Relaxed structures from a DFT study of interstitial H in amorphous Ga-Zn oxide (Ga:Zn = 5:1)

They can include metastable forms and reference structures, such as a clean host or a free molecule. Learned potentials proposed many of the starting structures, and made any amorphous part.

A periodic cell (Ga60HO102Zn12, charge -1), relaxed in HSE06:
175
Lattice="12.803 0 0 0 12.803 0 0 0 12.803" pbc="T T T"
O 7.62 9.315 0.003
O 0.418 2.138 0.094
O 2.399 8.228 0.073
Ga 2.401 10.018 0.227
Ga 9.553 3.178 0.299
Ga 3.896 7.259 0.393
O 10.131 1.467 0.467
O 5.385 0.256 0.598
O 7.545 6.336 0.574
O 9.058 11.806 0.567
Ga 2.141 2.193 0.801
O 11.016 4.263 0.804
O 10.457 9.301 0.815
O 12.639 7.35 0.882
Ga 7.206 12.523 0.928
Ga 6.964 7.973 1.107
Ga 5.87 2.118 1.21
O 5.539 4.263 1.17
O 11.953 12.25 1.214
O 2.303 0.363 1.356
O 3.872 10.552 1.373
O 1.104 10.527 1.456
O 8.36 3.63 1.639
Zn 1.123 5.996 1.574
O 5.184 8.049 1.613
Ga 8.712 10.147 1.583
Ga 4.001 12.392 1.581
Ga 7.131 5.016 1.752
Ga 10.222 12.713 1.784
O 3.08 6.153 1.85
O 7.376 1.305 2.022
Ga 11.402 8.127 1.982
O 4.351 2.232 2.209
O 1.909 3.313 2.243
O 7.019 11.203 2.218
Ga 0.763 12.355 2.213
Zn 3.775 4.165 2.315
Ga 10.966 5.023 2.506
O 8.069 8.608 2.475
O 10.263 6.76 2.635
Ga 4.441 9.313 2.771
O 9.826 11.071 2.782
O 12.708 5.354 2.941
Ga 8.74 2.353 3.022
Ga 1.226 9.607 3.098
O 0.094 1.061 3.175
O 10.016 0.97 3.273
O 7.42 5.881 3.294
O 2.77 8.643 3.314
O 4.612 12.593 3.312
O 12.493 8.68 3.391
O 10.199 3.772 3.557
Ga 3.41 6.671 3.641
Ga 1.18 2.467 3.738
Ga 8.9 7.505 3.727
O 1.184 11.357 3.824
Ga 6.206 11.654 3.83
Ga 4.347 1.498 3.9
O 4.435 5.041 3.919
O 4.91 7.664 4.238
O 5.205 10.135 4.262
Ga 9.75 10.552 4.492
Ga 11.384 0.765 4.599
O 2.796 2.167 4.627
Ga 6.319 6.495 4.592
O 10.08 8.736 4.625
Ga 0.34 5.19 4.711
O 1.998 6.081 4.737
O 8.226 2.694 4.769
O 5.458 2.529 4.931
O 6.62 0.073 5.124
O 0.392 3.42 5.085
O 7.811 7.43 5.211
Ga 9.844 3.49 5.346
Zn 11.951 8.075 5.275
O 8.057 10.689 5.265
O 10.923 11.752 5.293
Ga 1.36 12.24 5.425
Ga 4.777 4.169 5.523
O 0.106 0.709 5.694
Ga 4.604 9.013 5.749
Ga 6.99 1.841 5.849
O 12.02 6.147 5.777
O 3.01 0.003 5.853
O 10.857 2.061 5.858
O 5.84 5.564 6.104
O 1.072 8.393 6.161
Zn 7.824 9.004 6.219
Ga 2.157 6.918 6.359
Ga 3.03 1.966 6.523
O 9.694 4.809 6.551
O 3.857 7.49 6.589
H 11.439 9.326 6.572
O 3.448 10.209 6.64
Ga 7.396 11.891 6.587
Ga 11.688 10.881 6.747
O 3.577 3.776 6.829
O 0.709 11.159 6.814
Ga 12.516 2.213 6.853
O 6.004 8.671 7.034
O 8.066 0.722 7.094
Ga 1.789 9.712 7.201
Ga 4.012 12.083 7.2
O 6.673 3.109 7.258
Ga 11.337 5.355 7.428
O 5.716 11.423 7.352
O 4.484 1.191 7.463
Ga 5.485 6.783 7.513
O 1.544 1.821 7.568
Zn 8.092 4.494 7.71
O 12.287 3.804 7.836
O 1.8 6.072 7.911
O 7.948 10.486 7.907
O 7.199 6.181 8.232
O 10.805 11.174 8.336
O 11.989 6.994 8.382
Ga 5.5 2.349 8.47
Zn 3.206 4.71 8.53
Ga 6.16 10.026 8.526
O 12.176 1.116 8.587
O 9.508 8.315 8.596
O 2.881 11.997 8.731
Ga 1.267 0.417 8.834
Ga 8.4 1.354 8.792
O 9.077 3.028 8.802
Ga 0.891 7.255 8.935
O 1.44 9.092 8.94
O 4.437 6.3 8.965
Ga 9.42 10.14 8.952
O 10.211 5.413 9.12
Ga 7.958 7.455 9.229
O 6.692 1.368 9.514
Zn 0.354 3.044 9.484
Ga 11.337 12.563 9.53
O 6.607 8.585 9.634
O 0.333 11.787 9.606
O 4.436 3.248 9.666
Ga 10.625 7.127 9.66
O 9.464 0.266 9.807
O 1.989 4.111 10.007
Ga 10.113 3.835 10.053
O 5.375 10.75 10.117
O 1.563 1.499 10.289
Ga 1.171 10.367 10.293
Ga 3.876 11.777 10.294
Ga 3.143 2.295 10.587
Ga 5.057 6.511 10.633
O 1.118 6.89 10.731
O 9.181 10.346 10.743
O 4.285 0.666 10.82
O 8.792 7.082 10.818
O 11.723 3.388 10.852
O 6.161 5.128 11.089
Ga 6.069 0.973 11.205
O 11.25 7.888 11.166
Ga 2.006 5.349 11.309
Zn 6.233 9.447 11.377
O 2.657 10.858 11.357
Ga 9.159 12.105 11.422
O 11.151 12.2 11.438
O 9.031 3.945 11.556
Zn 7.959 5.551 11.636
O 5.127 7.87 11.836
O 0.331 9.712 11.787
O 7.383 12.661 11.837
O 3.739 5.688 11.904
Zn 9.481 8.681 11.868
Ga 0.121 7.87 11.973
Ga 5.039 4.046 12.098
O 6.149 2.513 12.218
O 3.352 2.934 12.356
Zn 11.884 0.859 12.5
Ga 12.426 3.754 12.528
O 0.952 4.954 12.719
Zn 11.762 10.682 12.789
